Relaxed point defects in GeNb2O6 (C2/c)

Each is one defect in a periodic cell, named by the atoms that it adds and removes. Nearby atoms may have rearranged, and its site needn't be the most stable one. Unless it was free, the lattice is the bulk crystal's, which may come from another functional.

Y in place of one Nb atom (Ge8Nb15O48Y, charge -1, atomic moments summing to 0.7 μB), loosely relaxed in r2SCAN:
72
Lattice="-8.3372 -2.4433 -5.572 -8.4631 -2.4433 5.5307 -8.4001 7.3298 -0.0206" pbc="T T T"
O -15.609 4.456 -5.104
Nb -13.888 3.695 -4.591
Ge -8.409 -1.795 -4.211
Nb -11.174 1.244 -3.798
O -13.058 0.399 -3.614
O -9.495 2.081 -3.282
O -18.023 4.459 -3.325
O -14.36 2.75 -3.076
O -7.519 -2.028 -2.521
O -10.687 -0.274 -2.497
O -19.135 2.184 -2.537
O -10.718 4.658 -2.505
O -15.642 0.401 -2.236
O -12.05 -2.794 -1.932
Nb -13.959 1.135 -1.871
O -11.988 2.082 -1.925
Nb -14.014 -3.661 -1.792
Y -5.611 -1.281 -1.783
Ge -16.934 3.978 -1.651
Ge -16.854 -0.903 -1.526
Ge -8.385 1.569 -1.353
Nb -19.635 1.203 -1.068
Nb -11.228 3.63 -1.058
Nb -11.235 -1.257 -1.044
O -13.099 -0.34 -0.889
O -21.507 2.113 -0.917
O -4.689 2.118 -0.816
O -13.026 4.406 -0.753
O -9.543 -2.091 -0.528
O -17.926 0.4 -0.538
O -9.52 2.876 -0.438
O -14.47 -2.717 -0.266
O -14.409 2.151 -0.337
O -5.994 4.655 -0.312
O -6.28 -0.106 -0.149
O -19.129 2.698 0.246
O -19.082 -2.202 0.301
O -10.723 0.215 0.293
O -10.733 5.161 0.267
O -15.599 4.57 0.403
O -15.67 -0.332 0.494
O -7.293 2.212 0.569
O -12.077 -2.094 0.829
O -20.451 0.343 0.802
O -3.712 0.331 0.832
O -12.023 2.759 0.891
Nb -14.022 3.633 0.889
Nb -14.035 -1.174 0.989
Nb -5.698 1.23 0.959
Ge -8.45 -1.518 1.193
Ge -16.9 0.916 1.238
Ge -8.538 3.451 1.293
Nb -11.226 1.237 1.749
Nb -19.626 3.717 1.7
Nb -11.413 6.075 1.689
O -21.511 2.782 1.781
O -13.115 0.346 1.931
O -13.203 5.226 1.914
O -17.906 4.5 2.187
O -9.533 2.066 2.272
O -14.456 2.678 2.441
O -14.594 -2.027 2.457
O -6.055 0.323 2.569
O -10.727 -0.226 3.107
O -7.306 -2.057 3.31
O -15.704 0.411 3.362
O -11.993 -2.738 3.573
O -12.071 2.092 3.62
Nb -14.031 1.196 3.729
Ge -16.906 3.981 3.999
Nb -11.292 -1.243 4.534
O -9.555 -2.046 5.1

Mo in place of one Nb atom (Ge8MoNb15O48, charge +1), loosely relaxed in r2SCAN:
72
Lattice="-8.3372 -2.4433 -5.572 -8.4631 -2.4433 5.5307 -8.4001 7.3298 -0.0206" pbc="T T T"
O -15.607 4.506 -5.091
Nb -13.946 3.704 -4.586
Ge -8.441 -1.519 -4.369
Nb -11.158 1.275 -3.8
O -13.114 0.339 -3.643
O -17.882 4.535 -3.372
O -9.486 2.059 -3.342
O -14.427 2.686 -3.126
O -10.753 -0.223 -2.481
O -19.121 2.217 -2.499
O -10.732 4.644 -2.488
O -15.639 0.372 -2.302
O -7.132 -2.047 -2.175
O -12.051 -2.776 -1.973
O -12.061 2.113 -1.969
O -3.666 -0.353 -1.93
Nb -13.96 -3.704 -1.809
Mo -5.559 -1.276 -1.801
Nb -13.969 1.201 -1.792
Ge -16.779 -0.92 -1.419
Ge -8.365 1.498 -1.416
Ge -16.774 3.987 -1.355
Nb -11.213 -1.257 -1.024
Nb -19.604 1.179 -1.045
Nb -11.173 3.614 -1.019
O -13.136 -0.328 -0.856
O -21.519 2.113 -0.888
O -4.723 2.087 -0.858
O -13.145 4.631 -0.935
O -17.925 0.381 -0.559
O -9.517 2.804 -0.575
O -9.53 -2.054 -0.546
O -14.447 -2.67 -0.363
O -5.98 -0.291 -0.425
O -14.466 2.242 -0.357
O -6.043 4.639 -0.323
O -19.176 -2.231 0.279
O -10.768 0.241 0.291
O -19.151 2.678 0.272
O -10.766 5.11 0.287
O -15.672 -0.397 0.479
O -7.26 2.007 0.476
O -15.7 4.5 0.496
O -12.085 -2.113 0.812
O -20.484 0.338 0.792
O -3.695 0.318 0.825
O -12.108 2.792 0.782
Nb -13.995 -1.194 0.975
Nb -5.552 1.285 1.006
Nb -14.01 3.701 0.995
Ge -16.81 0.914 1.328
Ge -8.406 -1.515 1.42
Ge -8.368 3.329 1.382
Nb -11.242 1.272 1.741
Nb -19.642 3.692 1.731
Nb -11.212 6.143 1.758
O -13.166 0.337 1.901
O -21.573 2.792 1.917
O -13.153 5.213 1.893
O -9.568 2.068 2.22
O -17.976 4.517 2.244
O -14.43 -2.263 2.448
O -6.078 0.199 2.401
O -14.505 2.69 2.442
O -10.806 -0.234 3.058
O -7.308 -2.069 3.266
O -15.691 0.354 3.254
O -12.119 2.112 3.581
Nb -14.035 1.181 3.743
Ge -16.856 3.951 4.081
Nb -11.292 -1.257 4.506
O -9.578 -2.05 5.028

Mo in place of one Nb atom (Ge8MoNb15O48, charge -1, atomic moments summing to 1.9 μB), loosely relaxed in r2SCAN:
72
Lattice="-8.3372 -2.4433 -5.572 -8.4631 -2.4433 5.5307 -8.4001 7.3298 -0.0206" pbc="T T T"
O -15.596 4.524 -4.957
Nb -13.961 3.696 -4.612
Ge -8.44 -1.497 -4.357
Nb -11.22 1.236 -3.818
O -13.069 0.321 -3.631
O -9.502 2.069 -3.293
O -17.869 4.525 -3.313
O -14.387 2.667 -3.118
O -10.692 -0.23 -2.464
O -19.073 2.224 -2.479
O -10.688 4.668 -2.451
O -7.198 -2.034 -2.188
O -15.637 0.354 -2.184
O -12.022 2.101 -1.952
Nb -13.999 -3.681 -1.856
O -12.006 -2.784 -1.942
Mo -5.547 -1.233 -1.861
O -3.63 -0.335 -1.921
Nb -13.991 1.163 -1.842
Ge -16.904 -0.933 -1.609
Ge -8.508 1.504 -1.603
Ge -16.829 3.977 -1.616
Nb -19.644 1.206 -1.058
Nb -11.229 -1.256 -1.034
Nb -11.264 3.641 -1.034
O -21.487 2.118 -0.854
O -13.089 -0.336 -0.841
O -4.687 2.123 -0.832
O -13.1 4.525 -0.819
O -9.506 -2.065 -0.522
O -17.929 0.372 -0.535
O -9.533 2.804 -0.519
O -14.421 -2.697 -0.325
O -5.951 -0.248 -0.343
O -14.419 2.2 -0.35
O -6.016 4.662 -0.321
O -19.121 -2.216 0.281
O -10.712 0.214 0.315
O -19.114 2.667 0.302
O -10.715 5.107 0.322
O -15.677 -0.369 0.582
O -7.279 2.041 0.61
O -15.684 4.51 0.593
O -12.042 -2.114 0.829
O -20.448 0.337 0.812
O -12.042 2.765 0.832
O -3.626 0.339 0.858
Nb -5.625 1.222 0.899
Nb -14.015 3.736 0.885
Nb -14.035 -1.214 0.954
Ge -8.531 -1.508 1.18
Ge -16.924 0.925 1.155
Ge -8.528 3.36 1.168
Nb -11.273 1.235 1.74
Nb -19.675 3.686 1.724
Nb -11.246 6.139 1.746
O -13.118 0.331 1.943
O -21.528 2.773 1.937
O -13.115 5.213 1.935
O -17.963 4.526 2.242
O -9.558 2.074 2.257
O -14.467 -2.201 2.449
O -14.423 2.669 2.41
O -6.039 0.226 2.462
O -10.734 -0.231 3.086
O -7.293 -2.088 3.387
O -15.701 0.369 3.376
O -12.07 2.113 3.61
Nb -14.065 1.207 3.681
Ge -16.965 3.956 3.944
Nb -11.303 -1.251 4.512
O -9.578 -2.073 5.035

Mo in place of one Nb atom (Ge8MoNb15O48, charge -3, atomic moments summing to 3.7 μB), loosely relaxed in r2SCAN:
72
Lattice="-8.3372 -2.4433 -5.572 -8.4631 -2.4433 5.5307 -8.4001 7.3298 -0.0206" pbc="T T T"
O -15.621 4.505 -5.066
Nb -13.902 3.675 -4.593
Ge -8.22 -1.522 -3.916
Nb -11.222 1.194 -3.766
O -13.108 0.344 -3.646
O -17.893 4.498 -3.354
O -9.519 2.059 -3.301
O -14.417 2.682 -3.122
O -10.734 -0.276 -2.503
O -19.135 2.182 -2.526
O -10.735 4.635 -2.505
O -7.303 -2.082 -2.284
O -15.659 0.366 -2.229
O -12.04 -2.796 -1.962
O -12.04 2.098 -1.961
Nb -13.962 -3.651 -1.857
Mo -5.466 -1.231 -1.908
O -3.592 -0.316 -1.95
Nb -13.973 1.138 -1.86
Ge -16.835 -0.907 -1.454
Ge -8.441 1.548 -1.436
Ge -16.704 3.963 -1.341
Nb -11.186 -1.258 -0.973
Nb -19.645 1.218 -1.03
Nb -11.279 3.663 -1.016
O -13.122 -0.346 -0.873
O -21.529 2.11 -0.908
O -4.729 2.135 -0.859
O -13.102 4.504 -0.846
O -9.499 -2.043 -0.539
O -17.941 0.391 -0.545
O -9.535 2.85 -0.506
O -14.426 2.186 -0.369
O -14.457 -2.699 -0.344
O -6.025 -0.212 -0.342
O -6.063 4.658 -0.348
O -19.143 -2.179 0.247
O -10.759 0.248 0.275
O -19.176 2.692 0.258
O -10.743 5.15 0.284
O -15.671 4.496 0.444
O -15.723 -0.407 0.497
O -7.331 2.072 0.496
O -12.086 -2.116 0.804
O -20.496 0.33 0.782
O -3.652 0.347 0.827
O -12.074 2.776 0.816
Nb -14.02 -1.194 0.938
Nb -5.663 1.174 0.857
Nb -13.96 3.679 0.918
Ge -8.513 3.375 1.234
Ge -16.891 0.887 1.286
Ge -8.38 -1.542 1.376
Nb -11.244 1.221 1.798
O -21.554 2.764 1.843
Nb -19.613 3.713 1.764
Nb -11.223 6.155 1.771
O -13.17 0.351 1.902
O -13.159 5.223 1.888
O -17.936 4.5 2.113
O -9.555 2.071 2.223
O -14.464 -2.183 2.417
O -14.464 2.682 2.408
O -6.082 0.243 2.458
O -10.788 -0.243 3.044
O -7.292 -2.089 3.288
O -15.728 0.387 3.286
O -12.111 2.116 3.585
Nb -14.044 1.188 3.711
Ge -16.737 3.975 4.3
Nb -11.22 -1.258 4.579
O -9.556 -2.048 4.919

Mo in place of one Nb atom (Ge8MoNb15O48, charge -2, atomic moments summing to 2.8 μB), loosely relaxed in r2SCAN:
72
Lattice="-8.3372 -2.4433 -5.572 -8.4631 -2.4433 5.5307 -8.4001 7.3298 -0.0206" pbc="T T T"
O -15.589 4.567 -4.929
Nb -13.96 3.705 -4.63
Ge -8.223 -1.488 -3.876
Nb -11.206 1.244 -3.815
O -13.066 0.331 -3.65
O -9.524 2.059 -3.303
O -17.907 4.522 -3.332
O -14.38 2.665 -3.142
O -10.693 -0.268 -2.486
O -19.13 2.196 -2.513
O -10.688 4.668 -2.474
O -15.639 0.351 -2.254
O -7.319 -2.048 -2.226
O -12.026 -2.794 -1.954
O -12.013 2.092 -1.96
Nb -13.989 -3.688 -1.853
Mo -5.462 -1.236 -1.894
O -3.595 -0.314 -1.928
Nb -13.959 1.154 -1.87
Ge -16.765 -0.916 -1.356
Ge -8.389 1.534 -1.324
Ge -16.692 3.948 -1.332
Nb -19.61 1.175 -1.056
Nb -11.206 -1.263 -1.037
Nb -11.246 3.647 -1.031
O -13.093 -0.347 -0.876
O -21.515 2.108 -0.89
O -4.729 2.139 -0.864
O -13.082 4.494 -0.841
O -17.941 0.375 -0.582
O -9.523 -2.068 -0.472
O -9.527 2.849 -0.504
O -14.412 2.19 -0.387
O -14.43 -2.693 -0.343
O -6.006 -0.213 -0.33
O -19.132 -2.204 0.266
O -10.736 0.23 0.277
O -19.143 2.686 0.258
O -10.727 5.127 0.303
O -15.682 4.483 0.437
O -15.716 -0.408 0.489
O -7.316 2.078 0.474
O -12.06 -2.108 0.829
O -20.451 0.329 0.775
O -3.636 0.349 0.827
O -12.069 2.768 0.824
Nb -14.002 -1.201 0.946
Nb -5.638 1.168 0.88
Nb -13.956 3.7 0.918
Ge -8.46 -1.531 1.245
Ge -8.471 3.378 1.305
Ge -16.808 0.884 1.433
Nb -19.652 3.68 1.712
Nb -11.22 1.226 1.758
Nb -11.204 6.158 1.758
O -13.161 0.347 1.898
O -21.497 2.752 1.86
O -13.155 5.22 1.898
O -9.567 2.076 2.196
O -17.913 4.471 2.191
O -14.449 -2.196 2.417
O -14.46 2.664 2.383
O -6.055 0.239 2.466
O -10.783 -0.226 3.056
O -7.286 -2.093 3.281
O -15.728 0.379 3.254
O -12.112 2.107 3.578
Nb -14.023 1.181 3.711
Ge -16.924 3.946 3.942
Nb -11.218 -1.274 4.547
O -9.566 -2.09 4.872
O -14.51 2.229 5.165

Mo in place of one Nb atom (Ge8MoNb15O48, atomic moments summing to 0.9 μB), loosely relaxed in r2SCAN:
72
Lattice="-8.3372 -2.4433 -5.572 -8.4631 -2.4433 5.5307 -8.4001 7.3298 -0.0206" pbc="T T T"
O -15.594 4.532 -4.957
Nb -13.96 3.701 -4.615
Ge -8.471 -1.498 -4.416
Nb -11.222 1.24 -3.822
O -13.076 0.322 -3.631
O -9.502 2.063 -3.301
O -17.859 4.534 -3.307
O -14.395 2.669 -3.128
O -10.705 -0.224 -2.462
O -19.054 2.237 -2.467
O -10.68 4.672 -2.456
O -15.634 0.355 -2.18
O -7.124 -2.048 -2.14
O -12.025 2.114 -1.957
O -12.006 -2.779 -1.938
Mo -5.564 -1.263 -1.859
O -3.65 -0.352 -1.915
Nb -13.994 -3.687 -1.844
Nb -13.995 1.175 -1.843
Ge -16.902 -0.94 -1.613
Ge -8.507 1.497 -1.606
Ge -16.903 3.965 -1.607
Nb -19.64 1.198 -1.062
Nb -11.243 -1.243 -1.032
Nb -11.249 3.643 -1.04
O -21.485 2.117 -0.854
O -13.103 -0.331 -0.829
O -4.689 2.12 -0.829
O -13.087 4.586 -0.831
O -9.506 -2.065 -0.532
O -17.928 0.364 -0.536
O -9.531 2.802 -0.527
O -14.419 2.233 -0.363
O -14.415 -2.692 -0.317
O -5.929 -0.26 -0.344
O -6.025 4.662 -0.33
O -19.125 -2.23 0.282
O -10.716 0.218 0.314
O -19.11 2.667 0.295
O -10.705 5.104 0.324
O -15.671 -0.392 0.588
O -7.275 2.028 0.602
O -15.671 4.534 0.59
O -12.044 -2.11 0.839
O -20.451 0.334 0.806
O -12.053 2.774 0.818
O -3.625 0.333 0.861
Nb -5.622 1.22 0.918
Nb -14.024 3.727 0.921
Nb -14.03 -1.206 0.961
Ge -8.524 -1.497 1.193
Ge -16.928 0.918 1.156
Ge -8.518 3.355 1.165
Nb -11.275 1.251 1.73
Nb -19.666 3.686 1.72
Nb -11.249 6.136 1.741
O -13.127 0.331 1.935
O -21.529 2.772 1.936
O -13.106 5.209 1.942
O -17.959 4.526 2.24
O -9.561 2.072 2.255
O -14.444 2.678 2.418
O -14.443 -2.212 2.483
O -6.04 0.222 2.465
O -10.758 -0.238 3.079
O -7.288 -2.086 3.384
O -15.695 0.359 3.369
O -12.079 2.116 3.597
Nb -14.064 1.191 3.699
Ge -16.952 3.943 3.927
Nb -11.306 -1.25 4.506
O -9.58 -2.076 5.031
